Relaxed surfaces of Hf2N5Ti2Ca (C2/m)

Miller indices refer to the conventional cell with roughly a = 22.8 Å, b = 3.1 Å, c = 6.3 Å, beta = 97.9°. A slab's termination, or an adsorbate's site, needn't be the most stable one. Unless it was free, the lattice is the bulk crystal's, which may come from another functional.

A (11-2) slab (10 Ca, 20 Hf, 50 N and 20 Ti atoms), relaxed in r2SCAN:
100
Lattice="8.9386 0 0 -2.1211 11.1742 0 0 0 24.2703" pbc="T T F"
Ca 6.761 4.523 7.364
Ca 4.559 6.708 7.36
N 4.316 4.265 7.489
N 2.154 6.804 7.557
N 0.045 0.02 7.659
N 4.509 0.021 7.66
N 6.794 2.183 7.699
N 2.286 2.264 7.659
N 0.18 4.534 7.662
N 7.001 6.943 7.673
N 0.146 9.009 7.73
N 4.608 9.045 7.736
Hf 6.764 0.037 7.767
Hf 2.274 0.054 7.794
Hf 0.106 2.314 7.8
Ti 2.27 4.343 7.819
Ti 0.158 6.643 7.83
Hf 2.354 8.935 7.775
Ti 4.344 2.323 7.851
Ti 6.891 8.893 7.904
N 2.182 4.372 9.736
Ca 4.571 4.615 9.848
N 0.057 6.698 9.791
N 2.299 0.037 9.902
N 6.756 0.06 9.875
N 0.066 2.31 9.892
Ti 2.274 2.286 9.886
N 4.528 2.26 9.877
Hf 6.777 2.422 9.881
Ti 0.037 4.533 9.87
N 6.893 4.554 9.894
Ca 2.431 6.708 9.937
Ti 6.828 6.745 9.917
Hf 0.121 8.913 9.94
Ti 4.754 8.855 9.893
N 6.854 8.939 9.926
N 2.406 9.033 9.86
Hf 0.054 0.034 9.953
Hf 4.536 0.047 9.957
N 4.756 6.908 9.958
Ti 0.054 2.388 11.976
N -0.034 4.391 11.972
N 6.775 6.713 12.048
N 0.094 0.069 12.15
Hf 2.325 0.067 12.135
N 4.555 0.065 12.121
Hf 6.794 0.067 12.135
N 2.304 2.267 12.113
N 6.832 2.338 12.136
Hf 4.602 2.409 12.149
Ca 2.337 4.586 12.103
Ti 6.811 4.578 12.075
Hf 6.866 8.9 12.122
N 4.635 8.971 12.134
N 4.693 4.596 12.222
Ca 0.192 6.723 12.168
Ti 4.656 6.73 12.195
N 0.225 9.042 12.157
N 2.562 6.918 12.298
Ti 2.475 8.921 12.294
Hf 0.114 0.087 14.314
Hf 4.596 0.101 14.317
Hf 2.407 2.395 14.331
N 4.613 2.369 14.344
N 6.711 4.4 14.312
Ca 0.098 4.6 14.333
N 2.351 0.097 14.369
N 6.832 0.075 14.395
N 0.123 2.275 14.41
Ti 6.713 2.454 14.377
Ti 4.639 4.564 14.354
Ca 6.896 6.693 14.422
Ti 2.491 6.775 14.401
N 4.574 6.754 14.376
Hf 4.691 8.887 14.389
Ti 0.254 9.023 14.384
N 2.462 8.999 14.378
N 6.939 9.049 14.393
N 2.472 4.611 14.479
N 0.347 6.936 14.535
Ti 4.576 2.416 16.366
Ti 2.37 4.665 16.44
Ti 7.123 8.986 16.42
Hf 2.376 0.08 16.477
Hf 6.825 0.097 16.503
N 2.382 2.3 16.54
N 6.859 2.264 16.535
Hf 0.175 2.374 16.495
Ti 0.259 6.966 16.452
Hf 2.422 8.995 16.47
N 0.141 0.114 16.61
N 4.605 0.115 16.611
N 4.467 4.366 16.597
N 2.349 6.774 16.608
N 0.242 9.044 16.611
N 4.674 9.126 16.572
N 0.374 4.504 16.713
N 7.151 7.044 16.782
Ca 6.908 4.601 16.911
Ca 4.706 6.786 16.906

A (100) slab (2 Ca, 4 Hf, 10 N and 4 Ti atoms), relaxed in r2SCAN:
20
Lattice="3.1389 0 0 0 6.3629 0 0 0 24.0642" pbc="T T F"
Ca 0 3.481 7.338
N 1.569 1.674 7.642
N 1.569 5.259 7.68
Ti 0 0.244 7.836
Hf 1.569 1.968 9.745
N 0 0.29 9.808
N 0 3.518 9.774
Ti 1.569 5.036 9.772
Hf 0 0.319 12.032
N 1.569 1.908 12.046
Hf 0 3.501 12.032
N 1.569 5.093 12.018
N 0 0.348 14.256
Ti 1.569 1.965 14.292
N 0 3.483 14.29
Hf 1.569 5.033 14.32
Ti 0 0.394 16.228
N 1.569 1.742 16.384
N 1.569 5.327 16.422
Ca 0 3.52 16.726

A (112) slab (10 Ca, 20 Hf, 50 N and 20 Ti atoms), relaxed in r2SCAN:
100
Lattice="8.9386 0 0 0.0835 11.3734 0 0 0 25.7287" pbc="T T F"
Ca 4.698 6.366 7.273
N 2.074 6.56 7.377
N 7.021 6.541 7.647
Ti 0.098 6.599 7.735
Hf 2.433 8.419 8.149
N 0.118 8.482 8.098
N 4.644 8.477 8.091
Ti 6.819 8.392 8.302
N 2.399 10.637 8.479
N 6.854 10.589 8.485
Hf 0.159 10.585 8.635
Hf 4.645 10.592 8.621
N 4.596 1.286 8.996
N 0.076 1.379 8.954
Hf 6.834 1.387 9.091
Ti 2.153 1.344 9.162
N 2.104 3.285 9.205
Ca 4.528 3.549 9.154
N 6.917 3.549 9.333
Ti 0.091 3.334 9.486
Ca 2.37 5.623 9.576
N 8.956 5.767 9.567
Ti 6.885 5.602 9.657
N 4.767 5.857 9.718
Ti 4.684 7.782 10.207
N 6.845 7.933 10.234
N 2.442 7.961 10.226
Hf 0.164 7.935 10.276
N 0.177 10.148 10.711
Hf 2.415 10.132 10.745
N 4.65 10.156 10.673
Hf 6.883 10.15 10.747
Ti 0.096 0.943 11.134
N 2.331 0.922 11.154
N 6.798 0.99 11.161
Hf 4.575 1.081 11.194
N 8.91 3.012 11.386
Ti 6.772 3.202 11.537
Ca 2.358 3.214 11.589
N 4.692 3.171 11.591
N 6.78 5.282 11.796
Ca 0.206 5.292 11.956
Ti 4.643 5.303 11.954
N 2.56 5.442 12.097
Hf 6.857 7.409 12.34
Ti 2.51 7.401 12.42
N 0.209 7.542 12.439
N 4.638 7.466 12.363
Hf 0.204 9.706 12.864
N 2.437 9.713 12.859
Hf 4.673 9.706 12.864
N 6.909 9.698 12.87
N 0.115 0.495 13.289
Ti 6.752 0.637 13.309
Hf 2.405 0.628 13.388
N 4.625 0.572 13.366
N 6.703 2.595 13.631
Ca 0.118 2.745 13.773
Ti 4.619 2.735 13.774
N 2.483 2.756 13.932
Ca 6.905 4.824 14.139
N 4.571 4.867 14.138
Ti 2.491 4.836 14.191
N 0.353 5.026 14.342
Hf 4.687 6.957 14.535
N 2.465 7.047 14.568
Ti 0.228 7.095 14.594
N 6.932 7.115 14.575
N 0.231 9.263 15.017
Hf 2.464 9.261 14.982
Hf 6.931 9.279 14.984
N 4.696 9.255 15.056
Hf 0.16 0.103 15.452
N 2.418 0.105 15.494
N 6.821 0.077 15.503
Ti 4.578 0.255 15.522
N 4.496 2.181 16.011
Ti 2.378 2.436 16.072
N 0.307 2.27 16.162
Ca 6.892 2.415 16.152
Ti 0.233 4.704 16.243
N 2.346 4.489 16.396
N 7.158 4.753 16.524
Ca 4.735 4.488 16.575
Hf 2.428 6.651 16.638
Ti 7.11 6.694 16.567
N 4.666 6.752 16.733
N 0.248 6.659 16.775
Hf 0.248 8.826 17.094
Hf 4.701 8.819 17.108
N 2.492 8.823 17.243
N 6.947 8.774 17.25
Ti 2.527 11.019 17.427
N 0.29 10.929 17.631
N 4.702 10.934 17.638
Hf 6.914 10.992 17.58
Ti 0.226 1.439 17.994
N 2.242 1.497 18.082
N 7.189 1.478 18.351
Ca 4.565 1.672 18.455

A (312) slab (10 Ca, 20 Hf, 50 N and 20 Ti atoms), relaxed in r2SCAN:
100
Lattice="8.9386 0 0 2.2881 11.993 0 0 0 26.8534" pbc="T T F"
Ca 4.701 5.567 7.38
N 2.07 5.823 7.475
N 7.003 5.788 7.722
Ti 9.015 5.85 7.837
Hf 2.457 7.551 8.524
N 4.633 7.632 8.467
N 9.071 7.644 8.538
Ti 6.751 7.564 8.683
N 2.395 9.654 9.297
N 6.863 9.653 9.283
Hf 4.637 9.611 9.429
Hf 9.107 9.612 9.443
Ca 2.433 4.583 9.451
N 8.97 4.881 9.463
Ti 6.803 4.968 9.628
N 4.783 4.696 9.655
N 4.671 11.54 10.213
N 9.114 11.629 10.201
Hf 6.929 11.632 10.324
Ti 2.24 11.588 10.378
N 2.423 6.727 10.48
Ti 4.711 6.662 10.48
N 6.876 6.73 10.535
Hf 9.132 6.701 10.601
N 8.866 1.475 10.767
Ca 2.328 1.718 10.774
N 4.717 1.713 10.898
Ti 6.816 1.482 11.062
Ti 4.743 3.648 11.44
Hf 2.442 8.742 11.433
Hf 6.845 8.718 11.413
N 4.632 8.798 11.382
N 9.116 8.818 11.381
Ca 9.073 3.688 11.535
N 6.75 3.773 11.508
N 2.562 3.844 11.78
N 2.41 10.791 12.228
Ti 9.055 10.835 12.313
N 6.894 10.852 12.282
Hf 4.695 10.97 12.343
Hf 6.86 5.79 12.495
N 4.634 5.859 12.507
Ti 2.462 5.679 12.556
N 9.164 5.851 12.575
N 6.706 0.808 12.88
N 2.489 0.946 13.095
Ti 4.556 0.921 13.144
Ca 9.096 0.95 13.102
N 2.451 7.927 13.411
Hf 4.673 7.934 13.427
N 6.895 7.942 13.442
Hf 9.142 7.934 13.427
Ti 2.502 2.954 13.71
N 4.569 2.93 13.759
Ca 6.901 2.926 13.752
N 9.29 3.068 13.973
N 4.712 10.01 14.346
N 9.121 10.018 14.279
Ti 6.884 10.19 14.297
Hf 2.486 10.079 14.359
Hf 4.651 4.899 14.51
Ti 9.23 5.034 14.541
N 2.452 5.017 14.572
N 6.936 5.078 14.626
N 4.496 0.032 15.074
N 0.308 0.102 15.345
Ca 6.924 0.188 15.319
Ti 2.315 0.228 15.414
Hf 6.904 7.127 15.421
Hf 2.501 7.151 15.44
N 4.714 7.07 15.471
N 9.169 7.051 15.473
Ti 9.181 2.394 15.792
N 2.341 2.163 15.956
Ca 4.73 2.158 16.079
N 7.131 2.401 16.086
N 2.47 9.139 16.318
Hf 9.153 9.167 16.253
N 6.923 9.142 16.373
Ti 4.635 9.207 16.373
Hf 2.418 4.236 16.529
Ti 7.106 4.28 16.475
N 4.676 4.329 16.64
N 9.17 4.24 16.652
Ti 2.543 10.9 17.226
N 4.563 11.173 17.198
Hf 4.709 6.258 17.425
Hf 9.178 6.257 17.41
N 9.315 10.988 17.391
Ca 6.913 11.285 17.403
N 2.483 6.216 17.57
N 6.951 6.214 17.556
Ti 2.595 8.305 18.171
N 9.213 8.225 18.316
Hf 6.889 8.318 18.33
N 4.713 8.237 18.387
Ti 9.27 10.019 19.017
N 2.343 10.081 19.131
N 7.276 10.046 19.378
Ca 4.645 10.302 19.473
